Relaxed structures: P-3m1 Ni2In3(10-10) on F-43m TiCoSb(110)

4 cells of Ni2In3(10-10) on 4 of TiCoSb(110), with [1-21-3] along [1-1-2]; the film is strained by +4.6% and +0.0% in the plane and −1.5% along its normal. The learned potential PET-MAD placed the film on the substrate, for up to three pairs of terminations. DFT then relaxed up to 6 Å on each side of the interface, with the rest of the substrate held and the rest of the film rigid, and the same atoms of each slab alone.

The interface (44 Co, 48 In, 32 Ni, 44 Sb and 44 Ti atoms), relaxed in r2SCAN+rVV10:
212
Lattice="4.1292 5.8395 0 -12.3875 5.8395 0 0 0 50.4" pbc="T T F"
Sb -4.133 2.806 7.01
Sb -0.004 2.806 7.01
Sb -8.262 8.646 7.01
Sb -4.133 8.646 7.01
Ti -8.26 5.751 7.323
Ti -4.13 5.751 7.323
Ti -0.001 5.751 7.323
Ti -8.26 11.59 7.323
Co -6.198 4.296 7.357
Co -2.069 4.296 7.357
Co 2.061 4.296 7.357
Co -6.198 10.136 7.357
Co -0.003 1.406 9.237
Ti -6.192 2.92 9.168
Ti -2.063 2.92 9.168
Ti 2.066 2.92 9.168
Co -8.261 7.245 9.237
Co -4.132 7.245 9.237
Co -0.003 7.245 9.237
Ti -6.192 8.759 9.168
Sb -10.325 5.836 9.284
Sb -6.196 5.836 9.284
Sb -2.067 5.836 9.284
Sb 2.063 5.836 9.284
Sb -4.131 2.91 11.275
Sb -0.002 2.91 11.275
Co -6.196 4.369 11.326
Co -2.066 4.369 11.326
Co 2.063 4.369 11.326
Ti -8.257 5.83 11.315
Ti -4.128 5.83 11.315
Ti 0.001 5.83 11.315
Sb -8.26 8.75 11.275
Sb -4.131 8.75 11.275
Co -6.195 10.209 11.326
Ti -8.257 11.67 11.315
Co 0 1.46 13.351
Ti -6.194 2.92 13.351
Ti -2.065 2.92 13.351
Ti 2.065 2.92 13.351
Sb -10.323 5.84 13.351
Sb -6.194 5.84 13.351
Sb -2.065 5.839 13.351
Sb 2.065 5.839 13.351
Co -8.258 7.299 13.351
Co -4.129 7.299 13.351
Co 0 7.299 13.351
Ti -6.194 8.759 13.351
Ti 0 0 15.415
Sb -4.129 2.92 15.415
Sb 0 2.92 15.415
Co -6.194 4.38 15.415
Co -2.065 4.38 15.415
Co 2.065 4.38 15.415
Ti -8.258 5.84 15.415
Ti -4.129 5.839 15.415
Ti 0 5.84 15.415
Sb -8.258 8.759 15.415
Sb -4.129 8.759 15.415
Co -6.194 10.219 15.415
Co 0 1.46 17.48
Ti -6.194 2.92 17.48
Ti -2.065 2.92 17.48
Ti 2.065 2.92 17.48
Sb -10.323 5.84 17.48
Sb -6.194 5.84 17.48
Sb -2.065 5.839 17.48
Sb 2.065 5.839 17.48
Co -8.258 7.299 17.48
Co -4.129 7.299 17.48
Co 0 7.299 17.48
Ti -6.194 8.759 17.48
Ti 0 0 19.545
Sb -4.129 2.92 19.545
Sb 0 2.92 19.545
Co -6.194 4.38 19.545
Co -2.065 4.38 19.545
Co 2.065 4.38 19.545
Ti -8.258 5.84 19.545
Ti -4.129 5.839 19.545
Ti 0 5.84 19.545
Sb -8.258 8.759 19.545
Sb -4.129 8.759 19.545
Co -6.194 10.219 19.545
Co 0 1.46 21.609
Ti -6.194 2.92 21.609
Ti -2.065 2.92 21.609
Ti 2.065 2.92 21.609
Sb -10.323 5.84 21.609
Sb -6.194 5.84 21.609
Sb -2.065 5.839 21.609
Sb 2.065 5.839 21.609
Co -8.258 7.299 21.609
Co -4.129 7.299 21.609
Co 0 7.299 21.609
Ti -6.194 8.759 21.609
Sb -4.13 2.927 23.66
Sb -0.009 2.922 23.661
Co -6.189 4.386 23.668
Co -2.065 4.384 23.671
Co 2.068 4.37 23.671
Ti -12.376 5.836 23.666
Ti -8.275 5.832 23.676
Ti -4.135 5.848 23.672
Ti 0.005 5.839 23.668
Sb -8.253 8.75 23.674
Sb -4.121 8.767 23.678
Co -6.196 10.22 23.688
Co 0 1.462 25.704
Ti -2.091 2.932 25.733
Ti 2.048 2.924 25.705
Sb 2.102 5.846 25.713
Sb -6.211 5.854 25.711
Sb -2.063 5.858 25.71
Co -8.279 7.263 25.728
Co -4.136 7.297 25.715
Co 0.025 7.283 25.707
Ti -6.139 2.931 25.761
Sb -10.354 5.837 25.774
Ti -6.196 8.774 25.762
Sb 0.014 2.933 27.709
Co -6.082 4.389 27.699
Ti -4.144 5.801 27.708
Ti 0.053 5.772 27.678
Sb -8.334 8.686 27.75
Co -2.085 4.456 27.799
Co 2.07 4.455 27.833
Ti -8.236 5.735 27.827
Sb -4.079 8.698 27.822
Co -6.252 10.22 27.807
Sb -4.03 2.822 27.89
Ti 4.035 5.769 27.89
Ni 0.864 6.806 29.676
Ni -10.119 8.61 29.654
Ni -4.159 4.681 29.796
In -1.905 6.097 29.794
In -10.37 6.051 29.92
Ni -5.053 9.581 29.906
In -6.731 4.621 30.148
In -0.543 1.747 30.188
Ni 2.78 5.206 30.284
In -7.612 9.359 30.489
In -5.621 7.18 30.833
In 0.399 4.439 30.89
Ni -2.232 3.528 31.037
Ni -8.179 6.697 30.981
In -4.793 2.575 31.138
Ni -3.239 7.991 31.158
In -3.502 5.503 32.25
In -9.841 8.364 32.219
In -8.723 4.155 32.314
In 1.685 6.909 32.267
In -8.327 11.13 33.342
Ni -3.676 3.103 33.486
In -1.124 3.851 33.483
Ni 1.5 4.577 33.48
Ni -9.902 6.075 33.525
In -7.321 6.803 33.479
Ni -4.718 7.489 33.477
In -2.202 8.236 33.609
Ni -1.728 1.341 34.746
In 0.88 2.083 34.704
Ni -7.922 4.26 34.746
In -5.314 5.003 34.704
Ni -2.76 5.72 34.746
In -0.153 6.463 34.704
Ni -8.954 8.64 34.746
In -6.346 9.383 34.704
In -2.977 3.333 35.971
In 2.184 4.793 35.971
In -9.171 6.253 35.971
In -4.01 7.713 35.971
In -0.642 1.659 37.236
In -6.835 4.578 37.236
Ni -4.227 5.323 37.193
In -1.674 6.038 37.236
Ni 0.934 6.783 37.193
Ni -10.421 8.242 37.193
In -7.868 8.958 37.236
Ni -5.26 9.702 37.193
In -4.788 2.817 38.404
In 0.374 4.277 38.404
In -10.982 5.737 38.404
In -5.82 7.196 38.404
Ni -2.234 3.537 38.465
Ni 2.928 4.997 38.465
Ni -8.428 6.457 38.465
Ni -3.266 7.917 38.465
In -3.524 5.507 39.697
In 1.637 6.967 39.697
In -9.718 8.427 39.697
In -4.557 9.887 39.697
Ni -3.69 3.129 40.889
In -1.109 3.848 40.903
Ni 1.472 4.589 40.889
Ni -9.883 6.049 40.889
In -7.303 6.768 40.903
Ni -4.722 7.509 40.889
In -2.141 8.228 40.903
In -8.335 11.148 40.903
Ni -1.754 1.324 42.183
Ni -7.947 4.244 42.183
Ni -2.786 5.704 42.183
Ni -8.98 8.624 42.183
In 0.854 2.049 42.259
In -5.339 4.969 42.259
In -0.178 6.429 42.259
In -6.372 9.348 42.259
In -2.745 3.382 43.412
In 2.416 4.842 43.412
In -8.939 6.302 43.412
In -3.778 7.762 43.412

The strained slab of P-3m1 Ni2In3(10-10) alone (48 In and 32 Ni atoms), relaxed in r2SCAN+rVV10:
80
Lattice="4.1292 5.8395 0 -12.3875 5.8395 0 0 0 26.88" pbc="T T F"
In -0.751 1.628 6.685
In -6.945 4.548 6.685
In -1.783 6.007 6.685
In -7.977 8.928 6.685
Ni -4.277 5.192 6.82
Ni 0.885 6.651 6.82
Ni -10.471 8.112 6.82
Ni -5.309 9.572 6.82
In -4.77 2.77 7.602
In 0.391 4.23 7.604
In -10.964 5.69 7.604
In -5.803 7.15 7.602
Ni -2.291 3.536 7.811
Ni 2.87 4.996 7.811
Ni -8.485 6.456 7.811
Ni -3.324 7.915 7.81
In -3.505 5.516 9.148
In 1.657 6.976 9.148
In -9.698 8.435 9.148
In -4.536 9.895 9.148
Ni -3.698 3.126 10.31
In -1.121 3.841 10.255
Ni 1.464 4.586 10.31
Ni -9.891 6.045 10.31
In -7.314 6.76 10.255
Ni -4.73 7.505 10.311
In -2.153 8.22 10.254
In -8.347 11.14 10.255
In 0.892 2.075 11.536
In -5.301 4.995 11.536
In -0.14 6.455 11.536
In -6.333 9.375 11.536
Ni -1.715 1.333 11.579
Ni -7.909 4.252 11.579
Ni -2.747 5.712 11.579
Ni -8.941 8.632 11.579
In -2.964 3.325 12.803
In 2.197 4.785 12.803
In -9.158 6.245 12.803
In -3.997 7.705 12.803
Ni -4.214 5.315 14.026
Ni 0.947 6.775 14.026
Ni -10.408 8.235 14.026
Ni -5.247 9.694 14.026
In -0.629 1.651 14.068
In -6.822 4.57 14.068
In -1.661 6.03 14.068
In -7.855 8.95 14.068
In -4.775 2.809 15.237
In 0.387 4.269 15.237
In -10.969 5.729 15.237
In -5.807 7.188 15.237
Ni -2.221 3.529 15.298
Ni 2.941 4.989 15.298
Ni -8.415 6.449 15.298
Ni -3.253 7.909 15.298
In -3.511 5.499 16.529
In 1.65 6.959 16.529
In -9.705 8.419 16.529
In -4.544 9.879 16.529
Ni -3.677 3.121 17.722
In -1.096 3.84 17.736
Ni 1.485 4.581 17.722
Ni -9.87 6.041 17.722
In -7.29 6.76 17.736
Ni -4.709 7.501 17.722
In -2.128 8.22 17.736
In -8.322 11.14 17.736
Ni -1.741 1.316 19.016
Ni -7.934 4.236 19.016
Ni -2.773 5.696 19.016
Ni -8.967 8.616 19.016
In 0.867 2.041 19.092
In -5.326 4.961 19.092
In -0.165 6.421 19.092
In -6.359 9.34 19.092
In -2.732 3.374 20.245
In 2.429 4.834 20.245
In -8.926 6.294 20.245
In -3.765 7.754 20.245

The interface (44 Co, 48 In, 32 Ni, 44 Sb and 44 Ti atoms), relaxed in r2SCAN+rVV10:
212
Lattice="4.1292 5.8395 0 -12.3875 5.8395 0 0 0 50.4" pbc="T T F"
Sb -4.133 2.806 7.022
Sb -0.004 2.806 7.022
Sb -8.262 8.646 7.022
Sb -4.133 8.646 7.022
Ti -8.26 5.751 7.335
Ti -4.13 5.751 7.335
Ti -0.001 5.751 7.335
Ti -8.26 11.59 7.335
Co -6.198 4.296 7.368
Co -2.069 4.296 7.368
Co 2.061 4.296 7.368
Co -6.198 10.136 7.368
Co -0.003 1.406 9.249
Ti -6.192 2.92 9.18
Ti -2.063 2.92 9.18
Ti 2.066 2.92 9.18
Co -8.261 7.245 9.249
Co -4.132 7.245 9.249
Co -0.003 7.245 9.249
Ti -6.192 8.759 9.18
Sb -10.325 5.836 9.296
Sb -6.196 5.836 9.296
Sb -2.067 5.836 9.296
Sb 2.063 5.836 9.296
Sb -4.131 2.91 11.287
Sb -0.002 2.91 11.287
Co -6.196 4.369 11.338
Co -2.066 4.369 11.338
Co 2.063 4.369 11.338
Ti -8.257 5.83 11.326
Ti -4.128 5.83 11.326
Ti 0.001 5.83 11.326
Sb -8.26 8.75 11.287
Sb -4.131 8.75 11.287
Co -6.195 10.209 11.338
Ti -8.257 11.67 11.326
Co 0 1.46 13.362
Ti -6.194 2.92 13.362
Ti -2.065 2.92 13.362
Ti 2.065 2.92 13.362
Sb -10.323 5.84 13.362
Sb -6.194 5.84 13.362
Sb -2.065 5.839 13.362
Sb 2.065 5.839 13.362
Co -8.258 7.299 13.362
Co -4.129 7.299 13.362
Co 0 7.299 13.362
Ti -6.194 8.759 13.362
Ti 0 0 15.427
Sb -4.129 2.92 15.427
Sb 0 2.92 15.427
Co -6.194 4.38 15.427
Co -2.065 4.38 15.427
Co 2.065 4.38 15.427
Ti -8.258 5.84 15.427
Ti -4.129 5.839 15.427
Ti 0 5.84 15.427
Sb -8.258 8.759 15.427
Sb -4.129 8.759 15.427
Co -6.194 10.219 15.427
Co 0 1.46 17.492
Ti -6.194 2.92 17.492
Ti -2.065 2.92 17.492
Ti 2.065 2.92 17.492
Sb -10.323 5.84 17.492
Sb -6.194 5.84 17.492
Sb -2.065 5.839 17.492
Sb 2.065 5.839 17.492
Co -8.258 7.299 17.492
Co -4.129 7.299 17.492
Co 0 7.299 17.492
Ti -6.194 8.759 17.492
Ti 0 0 19.556
Sb -4.129 2.92 19.556
Sb 0 2.92 19.556
Co -6.194 4.38 19.556
Co -2.065 4.38 19.556
Co 2.065 4.38 19.556
Ti -8.258 5.84 19.556
Ti -4.129 5.839 19.556
Ti 0 5.84 19.556
Sb -8.258 8.759 19.556
Sb -4.129 8.759 19.556
Co -6.194 10.219 19.556
Co 0 1.46 21.621
Ti -6.194 2.92 21.621
Ti -2.065 2.92 21.621
Ti 2.065 2.92 21.621
Sb -10.323 5.84 21.621
Sb -6.194 5.84 21.621
Sb -2.065 5.839 21.621
Sb 2.065 5.839 21.621
Co -8.258 7.299 21.621
Co -4.129 7.299 21.621
Co 0 7.299 21.621
Ti -6.194 8.759 21.621
Ti -8.254 5.838 23.65
Ti -0.003 0.002 23.693
Sb -4.119 2.906 23.696
Sb 0.003 2.916 23.695
Co -6.192 4.369 23.66
Co -2.057 4.37 23.672
Co 2.064 4.394 23.724
Ti -4.133 5.821 23.664
Ti 0.012 5.832 23.696
Sb -8.274 8.768 23.679
Sb -4.119 8.753 23.668
Co -6.192 10.218 23.668
Sb -2.07 5.844 25.707
Sb -10.271 5.871 25.695
Sb -6.236 5.851 25.69
Co -4.147 7.24 25.695
Co -8.26 7.313 25.719
Ti -2.056 8.748 25.748
Ti -6.176 8.77 25.689
Co 0.049 1.463 25.785
Ti -2.046 2.93 25.779
Ti 2.019 2.949 25.807
Sb 2.1 5.859 25.806
Co 0.014 7.252 25.76
Co -6.211 4.347 27.641
Co -2.063 4.395 27.699
Ti -4.197 5.723 27.701
Sb -8.211 8.854 27.67
Co -6.116 10.296 27.717
Ti -12.209 5.837 27.772
Ti -8.247 5.773 27.829
Ti -0.029 5.795 27.771
Sb -4.228 8.62 27.771
Sb -4.127 2.842 27.894
Sb -0.012 2.876 27.991
Co 2.064 4.555 28.009
In 2.462 6.58 29.79
In -6.868 3.913 29.981
In -2.259 5.367 29.968
In -8.788 7.789 30.097
In -10.064 4.974 30.327
In -4.754 7.007 30.82
In 1.303 3.926 30.873
Ni -8.541 10.458 31.027
In -3.818 2.542 31.091
Ni -1.248 3.186 31.116
Ni -7.244 6.109 31.16
Ni -2.197 7.625 31.314
In 0.484 1.215 32.097
In -6.809 8.652 32.242
Ni -4.18 9.467 32.18
In -0.564 5.727 32.339
Ni 2.001 6.624 32.313
Ni -3.171 5.093 32.359
Ni -9.459 8.146 32.43
In -5.724 4.401 32.524
In 3.155 4.611 33.53
In -8.335 5.978 33.464
In -1.938 3.099 33.566
In -3.125 7.458 33.603
Ni -0.723 1.113 34.744
Ni -7.987 8.402 34.706
Ni -6.982 4.045 34.783
Ni -1.741 5.5 34.754
In 0.859 6.266 34.826
In -10.554 7.708 34.787
In -5.382 9.171 34.768
In -4.278 4.784 34.908
Ni -2.726 2.905 36.049
In -0.172 3.623 36.006
Ni 2.435 4.365 36.049
Ni -8.92 5.825 36.049
In -6.366 6.542 36.006
Ni -3.759 7.285 36.049
In -1.204 8.002 36.006
In -7.398 10.922 36.006
In -1.477 0.913 37.273
In -7.671 3.832 37.273
In -2.509 5.292 37.273
In -8.703 8.212 37.273
In -3.813 2.587 38.539
Ni -1.259 3.303 38.496
In 1.349 4.047 38.539
In -10.006 5.507 38.539
Ni -7.453 6.223 38.496
In -4.845 6.967 38.539
Ni -2.291 7.682 38.496
Ni -8.485 10.602 38.496
In 0.359 1.435 39.812
In -5.834 4.355 39.812
Ni -3.262 5.092 39.77
In -0.673 5.815 39.812
Ni 1.899 6.552 39.77
Ni -9.456 8.012 39.77
In -6.867 8.735 39.812
Ni -4.295 9.472 39.77
In -2.001 3.115 40.935
In 3.16 4.575 40.935
In -8.195 6.035 40.935
In -3.034 7.494 40.935
Ni -0.783 1.129 42.258
Ni -6.976 4.049 42.258
Ni -1.815 5.509 42.258
Ni -8.009 8.429 42.258
In -4.313 4.755 42.466
In 0.849 6.215 42.466
In -10.507 7.675 42.466
In -5.345 9.135 42.466
Ni -2.798 2.795 43.253
Ni 2.364 4.254 43.253
Ni -8.992 5.714 43.253
Ni -3.83 7.174 43.253
In -0.302 3.605 43.439
In -6.496 6.525 43.439
In -1.334 7.985 43.439
In -7.528 10.905 43.439

The strained slab of P-3m1 Ni2In3(10-10) alone (48 In and 32 Ni atoms), relaxed in r2SCAN+rVV10:
80
Lattice="4.1292 5.8395 0 -12.3875 5.8395 0 0 0 26.88" pbc="T T F"
In -1.193 0.955 6.666
In -7.386 3.873 6.666
In -2.237 5.331 6.666
In -8.42 8.254 6.665
In -3.824 2.526 7.795
In 1.339 3.985 7.794
In -10.016 5.446 7.793
In -4.856 6.908 7.795
Ni -1.263 3.265 7.858
Ni -7.457 6.184 7.858
Ni -2.296 7.643 7.858
Ni -8.489 10.565 7.858
Ni 1.956 6.533 9.148
Ni -9.399 7.992 9.148
Ni -4.238 9.452 9.148
In 0.418 1.4 9.156
In -5.777 4.322 9.155
Ni -3.206 5.073 9.152
In -0.615 5.779 9.15
In -6.809 8.701 9.155
In -2.005 3.069 10.34
In 3.156 4.529 10.34
In -8.2 5.989 10.339
In -3.036 7.449 10.34
Ni -0.721 1.101 11.585
Ni -6.914 4.022 11.585
In -4.301 4.762 11.645
Ni -1.752 5.481 11.584
In 0.86 6.221 11.643
In -10.495 7.682 11.645
Ni -7.946 8.401 11.585
In -5.333 9.141 11.644
In -0.148 3.6 12.812
In -6.342 6.519 12.812
In -1.181 7.979 12.812
In -7.374 10.899 12.812
Ni -2.702 2.882 12.855
Ni 2.459 4.342 12.855
Ni -8.896 5.802 12.855
Ni -3.735 7.262 12.855
In -1.453 0.89 14.079
In -7.647 3.81 14.079
In -2.485 5.269 14.079
In -8.679 8.189 14.079
In -3.789 2.564 15.345
Ni -1.235 3.28 15.302
In 1.373 4.024 15.345
In -9.982 5.484 15.345
Ni -7.429 6.2 15.302
In -4.821 6.944 15.345
Ni -2.268 7.66 15.302
Ni -8.461 10.579 15.302
In 0.383 1.412 16.618
In -5.81 4.332 16.618
Ni -3.239 5.069 16.576
In -0.649 5.792 16.618
Ni 1.923 6.529 16.576
Ni -9.432 7.989 16.576
In -6.843 8.712 16.618
Ni -4.271 9.449 16.576
In -1.977 3.092 17.741
In 3.184 4.552 17.741
In -8.171 6.012 17.741
In -3.01 7.471 17.741
Ni -0.759 1.107 19.065
Ni -6.953 4.026 19.065
Ni -1.791 5.486 19.065
Ni -7.985 8.406 19.065
In -4.289 4.733 19.272
In 0.873 6.192 19.272
In -10.483 7.652 19.272
In -5.321 9.112 19.272
Ni -2.774 2.772 20.059
Ni 2.387 4.232 20.059
Ni -8.968 5.691 20.059
Ni -3.806 7.151 20.059
In -0.278 3.583 20.245
In -6.472 6.502 20.245
In -1.31 7.962 20.245
In -7.504 10.882 20.245
